Relaxed surfaces of PdPtCu (I4mm)

Miller indices refer to the conventional cell with roughly a = 2.7 Å, c = 11.3 Å. A slab's termination, or an adsorbate's site, needn't be the most stable one. Unless it was free, the lattice is the bulk crystal's, which may come from another functional.

A (103) slab (7 Cu, 7 Pd and 7 Pt atoms), relaxed in r2SCAN with the first 9 atoms held:
21
Lattice="2.7398 0 0 -1.3699 6.9213 0 0 0 27.6057" pbc="T T F"
Pt 1.37 6.523 11.549
Pd 1.37 2.043 11.648
Cu 0 4.283 11.599
Cu 0 2.656 13.803
Pt 1.37 4.897 13.754
Pd 1.37 0.416 13.852
Cu 0 1.03 16.008
Pt 1.37 3.27 15.958
Pd 0 5.71 16.057
Cu 1.37 0.532 7.215
Pt 0 2.789 7.192
Pd 1.37 5.201 7.203
Pt 0 1.204 9.361
Cu 0 5.886 9.365
Pd 1.37 3.663 9.468
Pt 1.37 1.672 18.145
Cu 1.37 6.353 18.204
Pd 0 4.107 18.267
Pt 1.369 0.08 20.356
Cu 1.37 4.802 20.384
Pd -0.001 2.487 20.463

A (102) slab (10 Cu, 10 Pd and 10 Pt atoms), relaxed in r2SCAN with the first 12 atoms held:
30
Lattice="2.7398 0 0 0 12.413 0 0 0 26.1259" pbc="T T F"
Pd 1.37 4.395 10.828
Pt 0 1.975 11.164
Cu 1.37 12.193 11.611
Pd 0 9.996 12.057
Pt 1.37 7.577 12.393
Cu 0 5.381 12.84
Pd 1.37 3.185 13.286
Pt 0 0.766 13.623
Cu 1.37 10.983 14.069
Pd 0 8.787 14.515
Pt 1.37 6.368 14.852
Cu 0 4.172 15.298
Pd 0 12.242 7.205
Pt 1.37 9.905 7.544
Cu 0 7.731 7.96
Pd 1.37 5.535 8.334
Pt 0 3.187 8.703
Cu 1.37 1.009 9.106
Pd 0 11.21 9.644
Pt 1.37 8.759 9.972
Cu 0 6.56 10.355
Pd 1.37 1.991 15.745
Pt 0 11.986 16.042
Cu 1.37 9.778 16.501
Pd 0 7.487 17.04
Pt 1.37 5.136 17.326
Cu 0 3.015 17.73
Pd 1.37 0.813 18.199
Pt 0 10.903 18.518
Cu 1.37 8.782 18.76

A (001) slab (3 Cu, 3 Pd and 3 Pt atoms), relaxed in r2SCAN with the first 3 atoms held:
9
Lattice="2.7398 0 0 0 2.7398 0 0 0 29.2133" pbc="T T F"
Cu 1.37 1.37 12.709
Pt 0 0 14.482
Pd 1.37 1.37 16.504
Cu 0 0 7.213
Pt 1.37 1.37 8.908
Pd 0 0 10.935
Cu 0 0 18.275
Pt 1.37 1.37 20.045
Pd 0 0 22.023

A (105) slab (9 Cu, 9 Pd and 9 Pt atoms), relaxed in r2SCAN with the first 11 atoms held:
27
Lattice="2.7398 0 0 -1.3699 8.8278 0 0 0 29.3237" pbc="T T F"
Pd 0 4.902 11.813
Cu 1.37 7.084 12.325
Pt 1.37 0.438 12.837
Pd 0 2.776 13.542
Cu 1.37 4.958 14.054
Pt 0 7.14 14.565
Pd 0 0.65 15.27
Cu 1.37 2.832 15.782
Pt 0 5.014 16.294
Pd 1.37 7.352 16.998
Cu 1.37 0.706 17.51
Cu 0 4.789 7.266
Pt 1.37 6.903 7.715
Pd 1.37 0.348 8.321
Cu 0 2.506 8.801
Pt 1.37 4.654 9.401
Pd 0 7.032 10.116
Cu 0 0.391 10.567
Pt 1.369 2.554 11.087
Pt 0 2.904 18.04
Pd 1.37 5.223 18.75
Cu 0 7.425 19.219
Pt 0 0.801 19.712
Pd 1.37 3.115 20.537
Cu 0 5.299 20.989
Pt 1.37 7.403 21.432
Pd 1.37 0.818 22.074
